Relaxed structures from a DFT study of N on C's site next to N on C's site in C (Fd-3m)

They can include metastable forms, forms that only their symmetry keeps from distorting, and reference structures, such as a clean host or a free molecule. Many lattices were held, and may come from another functional. Learned potentials proposed many of the starting structures, and made any amorphous part.

A supercell with the defect (214 C and 2 N atoms), relaxed in r2SCAN:
216
Lattice="0 0 10.6793 0 -10.6793 0 10.6793 0 0" pbc="T T T"
C 4.007 -10.236 0.445
C 7.583 -10.236 0.416
C 2.214 -8.469 0.445
C 5.783 -8.452 0.438
C 9.346 -8.473 0.416
C 0.443 -6.682 0.443
C 4.002 -6.679 0.444
C 7.562 -6.673 0.438
C 2.23 -4.904 0.448
C 5.789 -4.892 0.444
C 9.346 -4.897 0.445
C 4.015 -3.12 0.448
C 7.579 -3.104 0.445
C 5.792 -1.333 0.443
C 0.472 -10.3 0.472
C 0.458 -3.136 0.458
C 9.41 -1.362 0.472
C 2.246 -1.348 0.458
C 3.116 -9.351 1.338
C 10.233 -9.373 1.317
C 6.685 -9.344 1.32
C 1.332 -7.574 1.332
C 4.894 -7.566 1.333
C 8.454 -7.575 1.32
C 3.117 -5.791 1.336
C 6.677 -5.784 1.333
C 10.236 -5.791 1.334
C 1.343 -4.018 1.343
C 4.902 -4.006 1.336
C 8.461 -4.006 1.338
C 3.129 -2.233 1.343
C 6.684 -2.222 1.332
C 4.901 -0.446 1.334
C 8.483 -0.444 1.317
C 10.245 -2.262 1.371
C 1.372 -0.456 1.371
C 2.244 -10.243 2.243
C 5.793 -10.235 2.216
C 9.35 -10.24 2.22
C 0.446 -8.469 2.214
C 4.005 -8.456 2.222
C 7.567 -8.457 2.215
C 2.225 -6.682 2.224
C 5.785 -6.675 2.221
C 9.345 -6.683 2.216
C 0.448 -4.904 2.23
C 4.008 -4.898 2.225
C 7.567 -4.895 2.222
C 2.232 -3.122 2.231
C 5.792 -3.115 2.224
C 9.353 -3.134 2.243
C 0.459 -1.349 2.245
C 4.015 -1.338 2.23
C 7.579 -1.335 2.214
C 1.338 -9.351 3.116
C 4.897 -9.345 3.11
C 8.456 -9.346 3.107
C 3.114 -7.568 3.114
C 6.675 -7.565 3.107
C 10.234 -7.573 3.106
C 1.336 -5.791 3.116
C 4.896 -5.786 3.114
C 8.455 -5.787 3.11
C 3.119 -4.009 3.119
C 6.678 -4.004 3.114
C 10.238 -4.016 3.126
C 1.343 -2.233 3.128
C 4.902 -2.226 3.116
C 8.461 -2.228 3.116
C 10.24 -0.45 3.119
C 3.126 -0.448 3.126
C 6.683 -0.444 3.106
C 0.446 -10.236 4.007
C 4.007 -10.236 4.007
C 7.565 -10.233 3.998
C 2.223 -8.456 4.005
C 5.783 -8.453 3.997
C 9.343 -8.455 3.998
C 0.444 -6.679 4.002
C 4.004 -6.675 4.003
C 7.563 -6.673 3.997
C 2.226 -4.898 4.008
C 5.785 -4.894 4.003
C 9.346 -4.897 4.007
C 0.448 -3.12 4.014
C 4.008 -3.116 4.008
C 7.567 -3.113 4.005
C 2.23 -1.338 4.014
C 5.789 -1.334 4.002
C 9.346 -1.336 4.007
C 3.11 -9.345 4.897
C 6.669 -9.341 4.885
C 10.232 -9.343 4.892
C 1.333 -7.566 4.894
C 4.891 -7.563 4.891
C 8.451 -7.559 4.885
C 3.114 -5.786 4.896
C 6.674 -5.781 4.891
C 10.232 -5.782 4.892
C 1.336 -4.006 4.901
C 4.896 -4.004 4.896
C 8.455 -4 4.897
C 3.116 -2.226 4.901
C 6.676 -2.223 4.894
C 10.235 -2.224 4.901
C 1.334 -0.446 4.901
C 4.892 -0.443 4.892
C 8.454 -0.443 4.892
C 2.216 -10.235 5.792
C 5.774 -10.231 5.773
C 9.339 -10.229 5.779
C 0.439 -8.452 5.783
C 3.998 -8.453 5.782
C 7.557 -8.447 5.77
C 2.221 -6.675 5.785
C 5.781 -6.671 5.78
C 9.341 -6.663 5.773
C 0.444 -4.892 5.789
C 4.004 -4.894 5.785
C 7.563 -4.888 5.782
C 2.225 -3.115 5.791
C 5.785 -3.111 5.785
C 9.345 -3.106 5.792
C 0.443 -1.333 5.791
C 4.002 -1.334 5.789
C 7.562 -1.329 5.783
C 1.32 -9.344 6.685
C 4.885 -9.341 6.669
C 8.441 -9.331 6.653
C 3.107 -7.565 6.674
C 6.667 -7.557 6.667
C 10.226 -7.546 6.656
C 1.333 -5.784 6.676
C 4.891 -5.781 6.673
C 8.451 -5.775 6.669
C 3.114 -4.004 6.678
C 6.675 -3.997 6.674
C 10.234 -3.996 6.683
C 1.332 -2.222 6.684
C 4.894 -2.223 6.676
C 8.454 -2.21 6.685
C 3.107 -0.444 6.683
C 6.656 -0.436 6.656
C 10.229 -0.439 6.678
C 7.528 -10.223 7.527
C 9.333 -8.418 7.527
C 0.416 -10.235 7.582
C 3.999 -10.233 7.565
C 2.215 -8.457 7.567
C 5.771 -8.447 7.556
C 0.439 -6.673 7.561
C 3.998 -6.673 7.563
C 7.557 -6.661 7.556
C 2.223 -4.895 7.566
C 5.783 -4.888 7.563
C 9.343 -4.888 7.565
C 0.445 -3.104 7.579
C 4.005 -3.113 7.566
C 7.567 -3.105 7.567
C 2.214 -1.335 7.579
C 5.783 -1.328 7.561
C 9.346 -1.306 7.582
C 6.654 -9.331 8.441
C 10.169 -9.317 8.427
C 8.441 -7.543 8.441
C 8.427 -0.38 8.427
C 3.108 -9.346 8.456
C 1.32 -7.575 8.454
C 4.885 -7.559 8.451
C 3.11 -5.787 8.455
C 6.669 -5.775 8.451
C 10.232 -5.782 8.453
C 1.338 -4.006 8.461
C 4.897 -4 8.455
C 8.456 -3.997 8.456
C 3.116 -2.228 8.461
C 6.685 -2.21 8.454
C 10.233 -2.206 8.483
C 1.316 -0.443 8.483
C 4.892 -0.443 8.453
N 9.157 -10.046 9.155
C 2.221 -10.24 9.35
C 5.78 -10.229 9.339
C 0.416 -8.473 9.345
C 3.999 -8.456 9.343
C 7.528 -8.418 9.333
C 2.217 -6.683 9.345
C 5.774 -6.664 9.341
C 9.339 -6.67 9.339
C 0.446 -4.897 9.346
C 4.007 -4.897 9.346
C 7.566 -4.888 9.343
C 5.793 -3.106 9.345
C 9.35 -3.111 9.349
C 4.007 -1.336 9.346
C 7.583 -1.306 9.345
C 2.243 -3.133 9.352
C 0.472 -1.362 9.409
C 1.316 -9.373 10.233
C 4.892 -9.344 10.232
C 8.428 -9.317 10.169
C 3.107 -7.573 10.233
C 10.229 -7.569 10.229
C 6.656 -7.546 10.226
C 1.334 -5.791 10.235
C 4.892 -5.782 10.232
C 8.454 -5.782 10.232
C 3.126 -4.016 10.237
C 6.683 -3.997 10.233
C 10.24 -4.01 10.239
C 1.371 -2.261 10.245
C 4.901 -2.224 10.235
C 8.483 -2.206 10.233
C 3.12 -0.45 10.239
C 6.679 -0.44 10.229
N 10.422 -0.633 10.423
